Relaxed point defects in In2O3 (Ia-3)

Each is one defect in a periodic cell, named by the atoms that it adds and removes. Nearby atoms may have rearranged, and its site needn't be the most stable one. Unless it was free, the lattice is the bulk crystal's, which may come from another functional.

Mo in place of one In atom (In31MoO48, atomic moments summing to 2.8 μB), loosely relaxed in r2SCAN:
80
Lattice="0 0 -10.1577 0 10.1577 0 10.1577 0 0" pbc="T T T"
In 7.618 2.195 -10.152
O 3.655 1.341 -9.199
O 6.504 3.744 -9.188
O 1.426 6.423 -9.187
O 8.766 8.842 -9.215
O 9.2 1.397 -8.837
O 0.961 3.657 -8.822
O 6.047 6.514 -8.822
O 4.093 8.734 -8.818
O 1.315 9.21 -8.77
O 6.419 0.97 -8.732
O 3.733 4.106 -8.736
O 8.814 6.063 -8.736
In 5.076 2.541 -7.964
In 0.007 7.617 -7.963
In 2.87 0.001 -7.633
In 2.197 5.076 -7.619
In 7.274 5.085 -7.62
In 7.961 10.151 -7.622
In 10.156 2.53 -7.289
In 5.071 7.619 -7.279
O 1.338 0.961 -6.505
O 8.819 4.11 -6.517
O 3.738 6.047 -6.507
O 6.415 9.184 -6.506
O 4.106 1.424 -6.427
O 6.045 3.652 -6.42
O 0.974 6.502 -6.416
O 9.184 8.729 -6.427
O 8.733 1.341 -6.06
O 1.423 3.732 -6.054
O 3.644 8.82 -6.051
O 6.505 6.418 -6.05
In 5.078 0 -5.081
In 10.157 0 -5.081
In 2.541 2.196 -5.084
In 7.616 2.88 -5.088
In -0.001 5.078 -5.081
In 5.078 5.078 -5.081
In 2.539 7.277 -5.075
In 7.614 7.962 -5.079
O 6.511 1.337 -4.111
O 3.651 3.739 -4.113
O 8.733 6.425 -4.11
O 1.422 8.816 -4.103
O 3.74 0.973 -3.656
O 0.971 1.429 -3.736
O 9.182 3.655 -3.746
O 6.417 4.11 -3.655
O 4.11 6.505 -3.742
O 6.049 8.733 -3.735
O 8.817 9.196 -3.658
O 1.337 6.047 -3.645
In 5.084 2.538 -2.883
In 10.157 7.627 -2.874
In 2.193 0.006 -2.541
In 2.882 5.072 -2.542
In 7.958 5.082 -2.544
In 7.285 10.156 -2.53
In 10.148 2.54 -2.2
In 5.079 7.617 -2.198
O 8.84 0.948 -1.393
O 1.342 4.093 -1.427
O 6.422 6.051 -1.427
O 3.735 9.187 -1.43
O 6.061 1.422 -1.345
O 4.109 3.643 -1.34
O 9.194 6.5 -1.342
O 0.954 8.76 -1.326
O 8.729 3.734 -0.975
O 3.651 6.413 -0.975
O 6.501 8.816 -0.964
O 1.389 1.315 -0.948
In 5.078 -0.001 -0.002
Mo 10.156 -0.001 -0.002
In 2.528 2.87 -0.004
In 5.078 5.079 -0.002
In 10.157 5.078 -0.003
In 7.628 7.287 -0.002
In 2.536 7.962 -0.011

Mo in place of one In atom (In31MoO48, charge +2, atomic moments summing to 0.9 μB), loosely relaxed in r2SCAN:
80
Lattice="0 0 -10.1577 0 10.1577 0 10.1577 0 0" pbc="T T T"
In 5.118 10.114 -10.157
O 6.501 3.725 -9.173
O 1.422 6.465 -9.172
O 8.787 8.811 -9.184
O 3.431 1.173 -8.995
O 6.04 6.496 -8.851
O 9.186 1.414 -8.821
O 0.961 3.68 -8.818
O 4.075 8.79 -8.772
O 6.377 0.97 -8.728
O 3.736 4.024 -8.723
O 8.807 6.042 -8.738
O 1.455 9.267 -8.657
In 5.114 2.549 -7.913
In 10.128 7.582 -7.941
Mo 2.84 -0.001 -7.62
In 7.964 -0.001 -7.621
In 2.204 5.078 -7.62
In 7.276 5.078 -7.621
In 10.131 2.572 -7.298
In 5.112 7.607 -7.329
O 1.455 0.894 -6.577
O 4.077 1.368 -6.47
O 8.808 4.114 -6.504
O 3.736 6.132 -6.518
O 6.376 9.186 -6.513
O 6.04 3.66 -6.39
O 0.961 6.477 -6.423
O 9.185 8.742 -6.42
O 3.43 8.981 -6.251
O 8.786 1.344 -6.057
O 1.423 3.694 -6.068
O 6.5 6.432 -6.068
In 5.12 0.044 -5.085
In 2.562 2.219 -5.056
In 7.639 2.894 -5.069
In 5.094 5.112 -5.063
In 10.152 5.065 -5.073
In 2.496 7.256 -5.084
In 7.617 7.95 -5.07
In 10.146 10.146 -5.055
O 6.529 1.355 -4.109
O 3.67 3.758 -4.109
O 8.734 6.418 -4.114
O 1.448 8.817 -4.115
O 0.988 1.413 -3.765
O 4.087 6.543 -3.762
O 6.025 8.745 -3.761
O 3.76 0.964 -3.682
O 9.199 3.648 -3.74
O 1.331 6.041 -3.654
O 6.423 4.118 -3.649
O 8.817 9.177 -3.646
In 5.097 2.553 -2.878
In 0.002 7.612 -2.875
In 2.222 0 -2.542
In 7.277 -0.001 -2.542
In 2.873 5.077 -2.542
In 7.971 5.078 -2.542
In 0.002 2.544 -2.209
In 5.097 7.604 -2.206
O 8.816 0.98 -1.437
O 1.331 4.115 -1.429
O 6.423 6.038 -1.435
O 3.759 9.192 -1.403
O 6.025 1.41 -1.322
O 4.087 3.613 -1.322
O 9.198 6.509 -1.344
O 0.987 8.743 -1.317
O 1.448 1.338 -0.967
O 8.734 3.739 -0.971
O 3.671 6.397 -0.976
O 6.528 8.802 -0.975
In 10.144 0.01 -0.029
In 7.617 2.207 -0.013
In 2.496 2.899 0
In 5.093 5.043 -0.02
In 10.152 5.091 -0.011
In 7.637 7.262 -0.015
In 2.563 7.935 -0.031

Au in place of one In atom (AuIn31O48), loosely relaxed in r2SCAN:
80
Lattice="0 0 -10.1577 0 10.1577 0 10.1577 0 0" pbc="T T T"
In 5.073 5.098 -10.152
In 7.611 7.287 -10.145
In 2.543 7.978 -10.148
O 3.819 1.504 -9.424
O 6.505 3.764 -9.197
O 1.402 6.449 -9.182
O 8.774 8.813 -9.192
O 9.202 1.431 -8.831
O 0.962 3.674 -8.835
O 5.995 6.572 -8.807
O 6.465 0.97 -8.739
O 3.727 4.156 -8.742
O 8.785 6.041 -8.732
O 3.993 8.905 -8.699
O 1.325 9.194 -8.701
In 5.047 2.513 -8.02
In 10.135 7.585 -7.936
Au 2.702 0 -7.621
In 7.985 -0.001 -7.621
In 2.189 5.078 -7.621
In 7.233 5.078 -7.621
In 10.135 2.571 -7.305
In 5.047 7.643 -7.223
O 1.327 0.961 -6.539
O 3.995 1.253 -6.543
O 8.785 4.115 -6.509
O 3.727 6.001 -6.498
O 6.464 9.186 -6.502
O 5.996 3.584 -6.435
O 0.963 6.481 -6.406
O 9.202 8.725 -6.41
O 8.775 1.343 -6.051
O 1.403 3.707 -6.059
O 6.505 6.393 -6.045
O 3.816 8.655 -5.821
In 2.544 2.177 -5.094
In 7.613 2.868 -5.095
In 5.074 5.058 -5.089
In 10.148 5.064 -5.075
In 7.619 7.945 -5.074
In 5.086 10.114 -5.073
In 10.155 10.132 -5.061
In 2.55 7.238 -5.044
O 6.495 1.326 -4.148
O 3.649 3.711 -4.142
O 8.737 6.413 -4.103
O 1.421 8.807 -4.088
O 0.977 1.419 -3.767
O 3.748 0.973 -3.67
O 9.182 3.643 -3.746
O 6.429 4.102 -3.674
O 4.134 6.447 -3.698
O 6.091 8.714 -3.702
O 1.337 6.033 -3.645
O 8.823 9.179 -3.643
In 5.087 2.543 -2.892
In 0.005 7.614 -2.871
In 2.213 -0.001 -2.542
In 7.28 -0.001 -2.542
In 2.894 5.078 -2.541
In 7.952 5.077 -2.542
In 0.004 2.542 -2.213
In 5.086 7.613 -2.19
O 8.823 0.976 -1.441
O 6.092 1.441 -1.382
O 4.133 3.71 -1.386
O 1.337 4.122 -1.438
O 6.429 6.054 -1.41
O 3.747 9.183 -1.413
O 9.182 6.513 -1.338
O 0.976 8.737 -1.317
O 1.421 1.349 -0.995
O 8.738 3.744 -0.98
O 3.649 6.445 -0.941
O 6.494 8.83 -0.935
In 5.086 0.043 -0.011
In 10.155 0.024 -0.022
In 7.62 2.212 -0.01
In 2.55 2.92 -0.039
In 10.148 5.091 -0.009

Au in place of one In atom (AuIn31O48, charge +2), loosely relaxed in r2SCAN:
80
Lattice="0 0 -10.1577 0 10.1577 0 10.1577 0 0" pbc="T T T"
Au 0.006 0.006 -10.151
In 5.085 0.006 -10.152
In 0.006 5.085 -10.152
In 5.085 5.085 -10.152
In 7.602 2.219 -10.143
In 2.555 2.909 -10.114
O 8.85 8.886 -9.276
O 3.671 1.357 -9.201
O 6.523 3.758 -9.175
O 1.426 6.459 -9.174
O 9.287 1.32 -8.874
O 0.957 3.671 -8.801
O 6.048 6.538 -8.825
O 4.054 8.757 -8.796
O 1.284 9.288 -8.838
O 6.458 0.984 -8.731
O 3.743 4.127 -8.714
O 8.808 6.115 -8.745
In 5.094 2.567 -7.945
In 0.014 7.602 -7.939
In 2.909 0.044 -7.602
In 2.212 5.095 -7.591
In 7.278 5.112 -7.607
In 7.95 10.155 -7.59
In 5.058 7.619 -7.266
In 0.044 2.556 -7.249
O 1.356 0.957 -6.486
O 8.836 4.122 -6.526
O 3.74 6.061 -6.486
O 6.411 9.187 -6.511
O 4.127 1.444 -6.415
O 6.061 3.672 -6.418
O 0.982 6.523 -6.4
O 9.185 8.743 -6.447
O 8.757 1.361 -6.104
O 1.443 3.743 -6.031
O 6.498 6.43 -6.05
O 3.631 8.837 -6.036
In 0.006 0.006 -5.073
In 5.085 0.006 -5.073
In 2.567 2.213 -5.063
In 7.619 2.892 -5.1
In 0.006 5.085 -5.073
In 5.086 5.086 -5.072
In 7.603 7.957 -5.082
In 2.551 7.278 -5.046
O 6.538 1.333 -4.11
O 3.672 3.74 -4.096
O 8.726 6.427 -4.115
O 1.412 8.808 -4.043
O 0.984 1.427 -3.699
O 9.187 3.647 -3.746
O 6.43 4.108 -3.66
O 4.108 6.498 -3.727
O 6.042 8.727 -3.731
O 8.812 9.213 -3.66
O 3.758 0.983 -3.635
O 1.333 6.048 -3.62
In 5.111 2.551 -2.88
In 10.125 7.615 -2.897
In 2.219 0.015 -2.556
In 7.957 5.076 -2.555
In 2.892 5.058 -2.539
In 7.26 10.125 -2.543
In 10.155 2.568 -2.208
In 5.075 7.603 -2.201
O 1.361 4.054 -1.401
O 6.426 6.043 -1.431
O 3.711 9.186 -1.415
O 8.886 0.882 -1.308
O 6.115 1.413 -1.35
O 4.122 3.632 -1.322
O 9.213 6.498 -1.345
O 0.881 8.85 -1.272
O 8.743 3.711 -0.972
O 3.647 6.412 -0.971
O 1.319 1.284 -0.871
O 6.498 8.813 -0.945
In 7.615 7.261 -0.033
In 2.567 7.95 -0.003

Au in place of one In atom (AuIn31O48, charge +1, atomic moments summing to 0.9 μB), loosely relaxed in r2SCAN:
80
Lattice="0 0 -10.1577 0 10.1577 0 10.1577 0 0" pbc="T T T"
In 7.594 2.218 -10.132
In 2.525 2.886 -10.138
O 8.814 8.899 -9.26
O 3.643 1.349 -9.214
O 6.496 3.762 -9.183
O 1.421 6.445 -9.192
O 1.287 9.259 -8.855
O 9.134 1.469 -8.781
O 0.953 3.671 -8.818
O 8.803 6.107 -8.75
O 6.044 6.536 -8.837
O 4.05 8.743 -8.821
O 6.394 0.972 -8.733
O 3.728 4.119 -8.736
In 5.067 2.558 -7.96
In 0.007 7.62 -7.967
In 2.879 0.03 -7.632
In 7.945 0.035 -7.602
In 2.194 5.088 -7.618
In 7.266 5.107 -7.621
In 0 2.562 -7.261
In 5.059 7.626 -7.286
O 1.335 0.963 -6.514
O 8.809 4.132 -6.516
O 3.733 6.053 -6.512
O 9.173 8.745 -6.46
O 6.41 9.193 -6.52
O 4.103 1.435 -6.428
O 6.045 3.664 -6.427
O 0.967 6.516 -6.428
O 6.489 6.431 -6.059
O 3.634 8.83 -6.064
O 8.739 1.356 -6.04
O 1.426 3.739 -6.047
In 5.073 0.003 -5.088
In 10.152 0.002 -5.087
In 2.541 2.199 -5.078
In 7.605 2.892 -5.091
In 5.073 5.081 -5.088
In 10.152 5.082 -5.088
In 2.542 7.271 -5.083
In 7.606 7.963 -5.096
O 6.513 1.333 -4.11
O 3.659 3.731 -4.115
O 8.721 6.423 -4.126
O 1.408 8.807 -4.134
O 3.738 0.969 -3.654
O 0.974 1.417 -3.715
O 9.181 3.647 -3.747
O 6.413 4.11 -3.662
O 1.338 6.03 -3.658
O 4.102 6.498 -3.748
O 6.044 8.727 -3.747
O 8.811 9.2 -3.661
In 5.089 2.537 -2.887
In 10.146 7.602 -2.914
In 2.882 5.055 -2.553
In 7.952 5.074 -2.556
In 2.204 10.127 -2.574
In 7.267 10.133 -2.544
In 10.14 2.542 -2.206
In 5.08 7.603 -2.215
O 6.098 1.42 -1.354
O 1.345 4.056 -1.424
O 6.419 6.044 -1.439
O 9.195 6.491 -1.356
O 1.012 8.696 -1.392
O 3.753 9.19 -1.442
O 8.86 0.904 -1.321
O 4.103 3.625 -1.337
O 8.726 3.718 -0.983
O 3.652 6.4 -0.991
O 6.505 8.813 -0.962
O 1.334 1.262 -0.916
In 5.073 0.003 -0.01
Au 10.151 0.006 -0.007
In 5.074 5.08 -0.009
In 10.152 5.081 -0.008
In 7.622 7.275 -0.035
In 2.554 7.944 -0.042

Au in place of one In atom (AuIn31O48, charge -2), loosely relaxed in r2SCAN:
80
Lattice="0 0 -10.1577 0 10.1577 0 10.1577 0 0" pbc="T T T"
In 7.591 2.207 -10.155
In 5.047 0.005 -10.118
In 2.554 2.872 -10.138
In 5.062 5.101 -10.137
In 7.601 7.287 -10.146
In 2.571 7.992 -10.142
O 3.742 1.42 -9.292
O 6.482 3.734 -9.193
O 1.422 6.436 -9.197
O 8.719 8.829 -9.198
O 4.283 8.547 -8.986
O 9.18 1.458 -8.829
O 0.96 3.676 -8.82
O 6.092 6.468 -8.796
O 1.266 9.2 -8.822
O 6.446 0.972 -8.731
O 3.727 4.158 -8.718
O 8.826 6.055 -8.732
In 5.021 2.492 -7.955
In 0.004 7.627 -7.957
In 7.968 0.015 -7.626
In 2.184 5.1 -7.614
In 7.279 5.069 -7.622
In 0.015 2.546 -7.271
In 5.086 7.641 -7.283
Au 2.506 9.27 -7.196
O 1.266 1.066 -6.455
O 8.822 4.113 -6.504
O 3.728 6.057 -6.497
O 6.448 9.202 -6.509
O 6.065 3.692 -6.442
O 0.92 6.473 -6.402
O 9.182 8.735 -6.421
O 4.246 1.582 -6.265
O 8.682 1.346 -6.049
O 1.441 3.784 -6.029
O 6.505 6.43 -6.039
O 3.869 8.721 -5.757
In 0.016 0.021 -5.099
In 5.134 0.092 -5.09
In 2.563 2.174 -5.133
In 7.598 2.899 -5.094
In 5.061 5.073 -5.093
In 10.148 5.068 -5.064
In 2.512 7.25 -5.06
In 7.611 7.98 -5.08
O 6.546 1.374 -4.061
O 3.637 3.748 -4.096
O 8.722 6.431 -4.099
O 1.413 8.811 -4.088
O 0.971 1.442 -3.721
O 9.168 3.663 -3.731
O 6.409 4.128 -3.655
O 4.111 6.486 -3.723
O 6.074 8.757 -3.728
O 8.825 9.208 -3.658
O 3.747 0.991 -3.615
O 1.321 6.046 -3.626
In 5.066 2.548 -2.867
In 10.148 7.639 -2.873
In 2.197 0.017 -2.543
In 7.276 0.005 -2.523
In 2.887 5.077 -2.532
In 7.944 5.091 -2.534
In 0.003 2.555 -2.197
In 5.067 7.644 -2.203
O 3.731 9.197 -1.46
O 8.811 0.994 -1.431
O 1.341 4.117 -1.416
O 6.408 6.061 -1.423
O 6.051 1.427 -1.34
O 4.119 3.685 -1.339
O 9.176 6.515 -1.338
O 0.958 8.745 -1.337
O 1.407 1.361 -0.98
O 8.724 3.754 -0.968
O 3.641 6.423 -0.985
O 6.516 8.825 -0.979
In 10.143 0.038 -0.013
In 0.004 5.092 0

Cr in place of one In atom (CrIn31O48, charge +3), loosely relaxed in r2SCAN:
80
Lattice="0 0 -10.1577 0 10.1577 0 10.1577 0 0" pbc="T T T"
In 5.131 10.082 -10.139
O 6.489 3.71 -9.157
O 1.423 6.51 -9.159
O 8.827 8.809 -9.175
O 6.039 6.494 -8.863
O 3.338 1.077 -8.842
O 9.19 1.409 -8.829
O 0.96 3.707 -8.825
O 4.039 8.796 -8.785
O 6.367 0.968 -8.722
O 3.729 3.986 -8.718
O 8.803 6.034 -8.739
O 1.508 9.323 -8.543
In 5.109 2.533 -7.875
In 10.103 7.55 -7.911
Cr 2.723 0.001 -7.62
In 7.967 -0.001 -7.621
In 2.212 5.078 -7.621
In 7.263 5.077 -7.621
In 5.108 7.624 -7.368
In 10.105 2.607 -7.329
O 1.508 0.84 -6.697
O 4.039 1.357 -6.46
O 8.803 4.122 -6.502
O 3.729 6.17 -6.524
O 6.366 9.189 -6.519
O 6.038 3.662 -6.377
O 0.96 6.449 -6.416
O 9.189 8.747 -6.411
O 3.334 9.078 -6.402
O 8.827 1.347 -6.066
O 1.424 3.648 -6.08
O 6.489 6.445 -6.085
In 5.132 0.074 -5.102
In 7.646 2.898 -5.066
In 5.103 5.129 -5.058
In 10.153 5.052 -5.062
In 2.486 7.246 -5.083
In 7.605 7.944 -5.064
In 2.598 2.229 -5.049
In 10.133 10.139 -5.031
O 6.544 1.358 -4.11
O 3.681 3.772 -4.105
O 8.737 6.417 -4.115
O 1.468 8.823 -4.129
O 1.011 1.408 -3.788
O 4.084 6.556 -3.769
O 6.016 8.759 -3.773
O 3.776 0.967 -3.68
O 9.205 3.642 -3.74
O 1.332 6.042 -3.652
O 6.428 4.121 -3.648
O 8.821 9.167 -3.633
In 5.11 2.557 -2.87
In 0.007 7.608 -2.869
In 2.248 -0.001 -2.542
In 2.878 5.078 -2.542
In 7.974 5.078 -2.542
In 7.273 10.157 -2.541
In 0.007 2.548 -2.215
In 5.11 7.599 -2.213
O 8.821 0.988 -1.449
O 1.332 4.115 -1.431
O 6.428 6.035 -1.436
O 3.775 9.189 -1.406
O 6.016 1.396 -1.31
O 4.084 3.601 -1.315
O 9.205 6.515 -1.343
O 1.01 8.748 -1.296
O 1.469 1.333 -0.954
O 8.737 3.74 -0.97
O 3.682 6.383 -0.979
O 6.544 8.797 -0.972
In 10.132 0.018 -0.052
In 7.606 2.212 -0.019
In 2.486 2.911 -0.001
In 5.104 5.027 -0.025
In 10.152 5.104 -0.021
In 7.645 7.258 -0.017
In 2.598 7.925 -0.037

Cr in place of one In atom (CrIn31O48, charge +1, atomic moments summing to 1.8 μB), loosely relaxed in r2SCAN:
80
Lattice="0 0 -10.1577 0 10.1577 0 10.1577 0 0" pbc="T T T"
In 0.029 0.024 -10.148
In 2.514 2.872 -10.132
In 2.568 7.983 -10.138
In 5.073 10.156 -10.135
O 6.487 3.728 -9.177
O 1.425 6.466 -9.177
O 8.798 8.822 -9.186
O 3.485 1.197 -9
O 9.191 1.423 -8.82
O 0.96 3.678 -8.818
O 6.025 6.517 -8.837
O 6.406 0.975 -8.733
O 3.731 4.058 -8.727
O 8.808 6.058 -8.73
O 4.051 8.849 -8.737
O 1.481 9.291 -8.613
In 5.07 2.518 -7.933
In 0.012 7.62 -7.946
In 7.968 0 -7.62
In 2.196 5.079 -7.621
In 7.266 5.078 -7.621
Cr 2.862 10.153 -7.622
In 0.014 2.534 -7.293
In 5.071 7.637 -7.31
O 1.477 0.868 -6.624
O 4.052 1.307 -6.506
O 8.809 4.098 -6.512
O 3.731 6.1 -6.513
O 6.405 9.18 -6.509
O 6.024 3.638 -6.405
O 0.96 6.478 -6.423
O 9.19 8.733 -6.422
O 3.483 8.96 -6.244
O 8.797 1.334 -6.054
O 1.427 3.692 -6.063
O 6.487 6.427 -6.064
In 5.075 0.002 -5.107
In 2.567 2.171 -5.105
In 7.63 2.876 -5.083
In 5.08 5.096 -5.073
In 10.153 5.062 -5.079
In 2.513 7.285 -5.108
In 7.617 7.952 -5.075
In 0.03 10.133 -5.095
O 6.507 1.338 -4.127
O 3.656 3.737 -4.122
O 8.732 6.416 -4.112
O 1.449 8.811 -4.101
O 0.986 1.411 -3.777
O 4.088 6.535 -3.757
O 6.026 8.737 -3.754
O 3.751 0.957 -3.679
O 9.189 3.646 -3.741
O 6.419 4.11 -3.656
O 1.334 6.046 -3.664
O 8.824 9.183 -3.656
In 5.083 2.541 -2.889
In 0.005 7.616 -2.872
In 2.214 0 -2.542
In 7.275 0 -2.542
In 2.869 5.077 -2.542
In 7.962 5.078 -2.542
In 0.005 2.54 -2.212
In 5.083 7.616 -2.195
O 8.823 0.973 -1.427
O 1.334 4.11 -1.419
O 6.42 6.047 -1.428
O 3.75 9.198 -1.406
O 6.026 1.418 -1.33
O 4.088 3.621 -1.327
O 9.189 6.512 -1.342
O 0.986 8.745 -1.306
O 1.449 1.345 -0.981
O 8.733 3.741 -0.972
O 3.656 6.419 -0.963
O 6.507 8.819 -0.956
In 7.617 2.205 -0.009
In 5.08 5.06 -0.012
In 10.153 5.094 -0.005
In 7.629 7.28 0

Cr in place of one In atom (CrIn31O48, charge -1, atomic moments summing to 2 μB), loosely relaxed in r2SCAN:
80
Lattice="0 0 -10.1577 0 10.1577 0 10.1577 0 0" pbc="T T T"
In 7.657 2.157 -10.132
In 2.515 2.862 -10.147
O 8.831 8.875 -9.306
O 3.673 1.348 -9.2
O 6.52 3.73 -9.191
O 1.431 6.444 -9.199
O 9.304 1.324 -8.878
O 0.959 3.674 -8.812
O 6.056 6.521 -8.829
O 4.072 8.736 -8.824
O 1.281 9.305 -8.836
O 6.443 0.961 -8.728
O 3.734 4.11 -8.732
O 8.82 6.084 -8.739
In 5.089 2.542 -7.963
In 0.026 7.657 -8.004
In 8 10.13 -7.66
In 2.861 0.013 -7.644
In 2.196 5.09 -7.618
In 7.283 5.089 -7.628
In 0.012 2.516 -7.299
In 5.067 7.625 -7.286
O 1.347 0.96 -6.485
O 8.825 4.101 -6.524
O 3.737 6.054 -6.503
O 6.426 9.188 -6.524
O 4.109 1.428 -6.424
O 6.053 3.657 -6.422
O 0.968 6.521 -6.43
O 9.195 8.725 -6.446
O 8.736 1.336 -6.087
O 6.499 6.419 -6.057
O 3.635 8.826 -6.059
O 1.427 3.735 -6.05
In 5.077 0 -5.081
In 10.157 -0.001 -5.082
In 2.541 2.197 -5.07
In 7.624 2.874 -5.092
In 5.078 5.078 -5.081
In 10.156 5.079 -5.082
In 2.532 7.283 -5.071
In 7.613 7.959 -5.093
O 6.52 1.331 -4.103
O 3.656 3.738 -4.106
O 8.729 6.422 -4.113
O 1.42 8.821 -4.076
O 0.96 1.431 -3.715
O 9.188 3.636 -3.733
O 6.418 4.102 -3.66
O 4.102 6.5 -3.741
O 6.046 8.73 -3.738
O 8.808 9.197 -3.678
O 3.729 0.969 -3.639
O 1.33 6.056 -3.639
In 5.088 2.533 -2.876
In 10.143 7.641 -2.864
In 2.155 0.027 -2.503
In 2.873 5.068 -2.535
In 7.959 5.067 -2.546
In 7.295 10.144 -2.519
In 10.129 2.5 -2.159
In 5.067 7.614 -2.201
O 1.335 4.073 -1.424
O 6.421 6.047 -1.43
O 9.196 6.482 -1.351
O 3.713 9.196 -1.435
O 8.874 0.854 -1.328
O 6.083 1.421 -1.339
O 4.1 3.636 -1.333
O 0.853 8.832 -1.285
O 8.724 3.714 -0.964
O 3.636 6.426 -0.972
O 6.482 8.809 -0.963
O 1.324 1.281 -0.855
In 5.077 0 -0.003
Cr 10.157 0 -0.003
In 5.078 5.078 -0.003
In 10.157 5.078 -0.002
In 7.641 7.296 -0.015
In 2.499 8.001 -0.031

Cr in place of one In atom (CrIn31O48, atomic moments summing to 2.7 μB), relaxed in r2SCAN:
80
Lattice="0 0 -10.1577 0 10.1577 0 10.1577 0 0" pbc="T T T"
In 7.656 2.155 -10.134
In 2.515 2.862 -10.148
O 8.829 8.874 -9.304
O 3.675 1.35 -9.2
O 6.519 3.729 -9.191
O 1.429 6.444 -9.2
O 9.301 1.327 -8.877
O 0.959 3.676 -8.81
O 6.054 6.518 -8.827
O 4.074 8.736 -8.822
O 1.281 9.302 -8.832
O 6.443 0.96 -8.73
O 3.733 4.109 -8.734
O 8.818 6.083 -8.739
In 5.089 2.542 -7.963
In 0.025 7.657 -8.005
In 8.001 10.132 -7.659
In 2.862 0.012 -7.644
In 2.196 5.09 -7.618
In 7.28 5.088 -7.627
In 0.011 2.516 -7.298
In 5.068 7.624 -7.284
O 1.349 0.96 -6.484
O 8.823 4.102 -6.521
O 3.736 6.052 -6.502
O 6.427 9.188 -6.523
O 4.109 1.426 -6.426
O 6.051 3.657 -6.423
O 0.968 6.52 -6.431
O 9.195 8.727 -6.447
O 8.736 1.338 -6.084
O 1.425 3.734 -6.05
O 6.499 6.42 -6.056
O 3.638 8.825 -6.058
In 5.077 0 -5.082
In 10.157 -0.001 -5.082
In 2.541 2.196 -5.07
In 7.623 2.876 -5.091
In 5.078 5.078 -5.081
In 10.156 5.079 -5.082
In 2.533 7.281 -5.072
In 7.613 7.961 -5.092
O 6.517 1.333 -4.105
O 3.656 3.737 -4.107
O 8.731 6.424 -4.113
O 1.42 8.818 -4.078
O 0.959 1.43 -3.715
O 9.187 3.637 -3.732
O 6.419 4.104 -3.66
O 4.104 6.5 -3.74
O 6.046 8.732 -3.736
O 8.806 9.197 -3.679
O 3.727 0.969 -3.64
O 1.332 6.055 -3.642
In 5.087 2.533 -2.879
In 10.144 7.641 -2.865
In 2.154 0.025 -2.503
In 2.875 5.069 -2.536
In 7.96 5.068 -2.546
In 7.294 10.145 -2.519
In 10.131 2.501 -2.158
In 5.067 7.615 -2.199
O 1.337 4.075 -1.424
O 6.423 6.047 -1.429
O 9.196 6.48 -1.353
O 3.712 9.197 -1.433
O 8.874 0.856 -1.331
O 6.082 1.421 -1.341
O 4.101 3.639 -1.336
O 0.855 8.829 -1.285
O 8.726 3.713 -0.963
O 3.637 6.428 -0.972
O 6.48 8.808 -0.963
O 1.326 1.282 -0.858
In 5.077 0 -0.003
Cr 10.156 -0.001 -0.003
In 5.078 5.078 -0.003
In 10.156 5.078 -0.002
In 7.64 7.295 -0.015
In 2.5 8.002 -0.028

Cr in place of one In atom (CrIn31O48, charge +2, atomic moments summing to 0.9 μB), loosely relaxed in r2SCAN:
80
Lattice="0 0 -10.1577 0 10.1577 0 10.1577 0 0" pbc="T T T"
In 2.58 7.965 -10.152
In 2.49 2.895 -10.144
In 5.118 10.108 -10.139
O 6.489 3.72 -9.167
O 1.428 6.477 -9.17
O 8.804 8.818 -9.183
O 3.346 1.122 -8.894
O 6.037 6.499 -8.853
O 9.185 1.419 -8.822
O 0.957 3.69 -8.82
O 4.071 8.832 -8.756
O 6.379 0.973 -8.728
O 3.732 4.006 -8.717
O 8.81 6.051 -8.733
O 1.494 9.298 -8.595
In 5.103 2.53 -7.895
In 10.147 7.597 -7.936
Cr 2.799 -0.001 -7.621
In 7.968 0 -7.621
In 2.201 5.078 -7.621
In 7.274 5.078 -7.62
In 10.147 2.56 -7.304
In 5.101 7.627 -7.347
O 1.495 0.859 -6.646
O 4.07 1.324 -6.487
O 8.81 4.105 -6.509
O 3.732 6.149 -6.523
O 6.378 9.184 -6.514
O 6.036 3.657 -6.387
O 0.957 6.466 -6.422
O 9.185 8.738 -6.42
O 3.346 9.033 -6.349
O 8.805 1.338 -6.058
O 1.428 3.679 -6.071
O 6.489 6.437 -6.074
In 5.119 0.048 -5.102
In 2.58 2.191 -5.09
In 7.641 2.889 -5.072
In 5.091 5.115 -5.063
In 10.152 5.057 -5.072
In 2.49 7.262 -5.097
In 7.615 7.948 -5.07
In 0.013 10.135 -5.076
O 6.531 1.353 -4.111
O 3.666 3.751 -4.117
O 8.734 6.416 -4.113
O 1.462 8.816 -4.114
O 0.998 1.408 -3.781
O 4.081 6.548 -3.766
O 6.019 8.749 -3.767
O 3.764 0.956 -3.687
O 9.197 3.645 -3.74
O 1.33 6.043 -3.658
O 8.826 9.178 -3.652
O 6.421 4.116 -3.65
In 5.092 2.548 -2.88
In 0.006 7.615 -2.869
In 2.23 -0.001 -2.542
In 2.87 5.078 -2.542
In 7.968 5.078 -2.542
In 7.284 10.157 -2.542
In 0.006 2.54 -2.216
In 5.093 7.608 -2.204
O 8.826 0.978 -1.431
O 1.33 4.112 -1.426
O 6.421 6.04 -1.434
O 3.763 9.2 -1.398
O 6.019 1.406 -1.317
O 4.081 3.608 -1.318
O 9.198 6.512 -1.344
O 0.998 8.748 -1.303
O 1.463 1.34 -0.968
O 8.735 3.741 -0.972
O 3.666 6.405 -0.967
O 6.531 8.804 -0.972
In 0.013 0.022 -0.007
In 7.615 2.209 -0.013
In 5.09 5.041 -0.02
In 10.152 5.099 -0.011
In 7.641 7.267 -0.011
